Relaxed surfaces of YZrSb (I4/mmm)

Miller indices refer to the conventional cell with roughly a = 4.2 Å, c = 16.4 Å. A slab's termination, or an adsorbate's site, needn't be the most stable one. Unless it was free, the lattice is the bulk crystal's, which may come from another functional.

A (001) slab (4 Sb, 4 Y and 4 Zr atoms), relaxed in PBEsol:
12
Lattice="4.2131 0 0 0 4.2131 0 0 0 29.3732" pbc="T T F"
Y 0 0 7.837
Sb 2.107 2.107 8.383
Zr 2.107 0 10.567
Zr 0 2.107 10.567
Sb 2.107 2.107 12.765
Y 0 0 13.484
Y 2.107 2.107 15.889
Sb 0 0 16.608
Zr 2.107 0 18.806
Zr 0 2.107 18.806
Sb 0 0 20.99
Y 2.107 2.107 21.536

A (001) slab with Sb2Y2 beyond the crystal's formula (4 Sb, 4 Y and 2 Zr atoms), relaxed in PBEsol:
10
Lattice="4.2131 0 0 0 4.2131 0 0 0 27.3911" pbc="T T F"
Sb 0 0 7.777
Y 2.107 2.107 8.283
Y 0 0 10.814
Sb 2.107 2.107 11.49
Zr 2.107 0 13.696
Zr 0 2.107 13.696
Sb 2.107 2.107 15.901
Y 0 0 16.577
Y 2.107 2.107 19.108
Sb 0 0 19.614

A (001) slab with Sb2Zr4 beyond the crystal's formula (8 Sb, 6 Y and 10 Zr atoms), relaxed in PBEsol:
24
Lattice="4.2131 0 0 0 8.4262 0 0 0 29.3732" pbc="T T F"
Y 0 4.214 7.857
Zr 0 -0.001 8.298
Sb 2.107 2.091 8.359
Sb 2.107 6.336 8.36
Zr 2.107 0.001 10.558
Zr 0 2.114 10.552
Zr 2.107 4.213 10.554
Zr 0 6.313 10.553
Sb 2.107 2.11 12.771
Sb 2.107 6.317 12.77
Y 0 0 13.482
Y 0 4.213 13.483
Y 2.107 2.106 15.89
Y 2.107 6.32 15.891
Sb 0 0.003 16.603
Sb 0 4.21 16.603
Zr 2.107 0.007 18.82
Zr 0 2.107 18.819
Zr 2.107 4.206 18.821
Zr 0 6.319 18.815
Sb 0 4.229 21.014
Sb 0 8.41 21.013
Zr 2.107 6.32 21.076
Y 2.107 2.106 21.517
